Relaxed crystal structures

NaAg4Pb2O6 (P31m), relaxed in r2SCAN:
{"group": "P31m", "cell": {"a": 5.961, "c": 6.446}, "sites": [["Na", "1a", 0, 0, 0], ["Ag", "1a", 0, 0, 0.488], ["Ag", "3c", 0.4927, 0, 0.6785], ["Pb", "2b", "1/3", "2/3", 0.1806], ["O", "3c", 0.3811, 0, -0.0103], ["O", "3c", 0.6296, 0, 0.3722]]}

Na2Al2Sb2O7 (P-3), relaxed in r2SCAN:
{"group": "P-3", "cell": {"a": 5.428, "c": 7.591}, "sites": [["Na", "2d", "2/3", "1/3", 0.4302], ["Al", "2c", 0, 0, 0.2275], ["Sb", "2d", "1/3", "2/3", 0.158], ["O", "1a", 0, 0, 0], ["O", "6g", 0.2628, 0.3397, 0.3037]]}

NaLiSb2O4 (P-1), relaxed in r2SCAN:
{"group": "P-1", "cell": {"a": 5.368, "b": 5.544, "c": 9.114, "alpha": 91.84, "beta": 92.1, "gamma": 90.88}, "sites": [["Li", "2i", 0.0023, 0.2505, 0.0028], ["Na", "2i", 0.5033, 0.2558, -0.018], ["Sb", "2i", 0.2572, 0.9874, 0.3067], ["Sb", "2i", 0.7605, 0.5425, 0.3119], ["O", "2i", 0.2234, 0.0234, 0.098], ["O", "2i", 0.8025, 0.4921, 0.105], ["O", "2i", 0.9134, 0.8683, 0.3281], ["O", "2i", 0.4162, 0.6662, 0.2814]]}

NaLiSb2O4 (Pc), relaxed in r2SCAN:
{"group": "Pc", "cell": {"a": 5.373, "b": 9.324, "c": 5.545, "beta": 90.99}, "sites": [["Li", "2a", 0.002, 0.0031, 0.25], ["Na", "2a", 0.4979, -0.0184, 0.2481], ["Sb", "2a", 0.2349, 0.3037, 0.9587], ["Sb", "2a", 0.7373, 0.3003, 0.5123], ["O", "2a", 0.2148, 0.1014, 0.0174], ["O", "2a", 0.7931, 0.0972, 0.4854], ["O", "2a", 0.8912, 0.3236, 0.8349], ["O", "2a", 0.3967, 0.2727, 0.6422]]}

NaLiSb2O4 (P-1), relaxed in r2SCAN:
{"group": "P-1", "cell": {"a": 5.375, "b": 5.534, "c": 9.706, "alpha": 106, "beta": 105.7, "gamma": 91.68}, "sites": [["Li", "2i", 0.0046, 0.2547, 0.0045], ["Na", "2i", 0.4942, 0.2474, -0.02], ["Sb", "2i", 0.4018, 0.1241, 0.3136], ["Sb", "2i", 0.9005, 0.6755, 0.3187], ["O", "2i", 0.2656, 0.0658, 0.1012], ["O", "2i", 0.8505, 0.5434, 0.1064], ["O", "2i", 0.0784, 0.0121, 0.3482], ["O", "2i", 0.5474, 0.7931, 0.2862]]}

NaWSbO6 (P21), relaxed in r2SCAN:
{"group": "P2_1", "cell": {"a": 5.318, "b": 5.389, "c": 7.595, "beta": 89.8}, "sites": [["Na", "2a", 0.743, 0.02, -0.0002], ["Sb", "2a", 0.2546, -0.0081, 0.7473], ["W", "2a", 0.2442, -0.0097, 0.2591], ["O", "2a", 0.8226, 0.4769, -0.0018], ["O", "2a", 0.6764, 0.4992, 0.5054], ["O", "2a", 0.4706, 0.2766, 0.7933], ["O", "2a", 0.9578, 0.2049, 0.7186], ["O", "2a", 0.0354, 0.6981, 0.7192], ["O", "2a", 0.5391, 0.7673, 0.7924]]}

NaWSbO6 (P1), relaxed in r2SCAN:
{"group": "P1", "cell": {"a": 5.308, "b": 5.383, "c": 7.629, "alpha": 90.11, "beta": 90.04, "gamma": 89.98}, "sites": [["Na", "1a", 0.743, 0.02, 0], ["Na", "1a", 0.2615, 0.524, -0.0001], ["Sb", "1a", 0.2532, 0.9937, 0.7355], ["Sb", "1a", 0.2552, 0.9938, 0.2499], ["W", "1a", 0.76, 0.4912, 0.7589], ["W", "1a", 0.7493, 0.4925, 0.2717], ["O", "1a", 0.8247, 0.4821, -0.0073], ["O", "1a", 0.1706, 0.9731, -0.0067], ["O", "1a", 0.6737, 0.5005, 0.4971], ["O", "1a", 0.3465, 0.0054, 0.4928], ["O", "1a", 0.4691, 0.2801, 0.7892], ["O", "1a", 0.5389, 0.768, 0.7869], ["O", "1a", 0.952, 0.2053, 0.7112], ["O", "1a", 0.0332, 0.6977, 0.7098], ["O", "1a", 0.4763, 0.2768, 0.1969], ["O", "1a", 0.5378, 0.7624, 0.1994], ["O", "1a", 0.9577, 0.2109, 0.2745], ["O", "1a", 0.0294, 0.7013, 0.277]]}

NaWSbO6 (Pc), relaxed in r2SCAN:
{"group": "Pc", "cell": {"a": 7.596, "b": 5.322, "c": 5.42, "beta": 90.64}, "sites": [["Na", "2a", 0, 0.2434, 0], ["W", "2a", 0.2646, 0.2563, 0.5011], ["Sb", "2a", 0.7523, 0.2506, 0.4513], ["O", "2a", 0.0197, 0.3186, 0.4395], ["O", "2a", 0.2205, 0.0415, 0.7504], ["O", "2a", 0.2912, 0.4596, 0.1753], ["O", "2a", 0.4981, 0.1759, 0.4652], ["O", "2a", 0.7297, 0.4424, 0.1439], ["O", "2a", 0.8095, 0.0411, 0.7391]]}
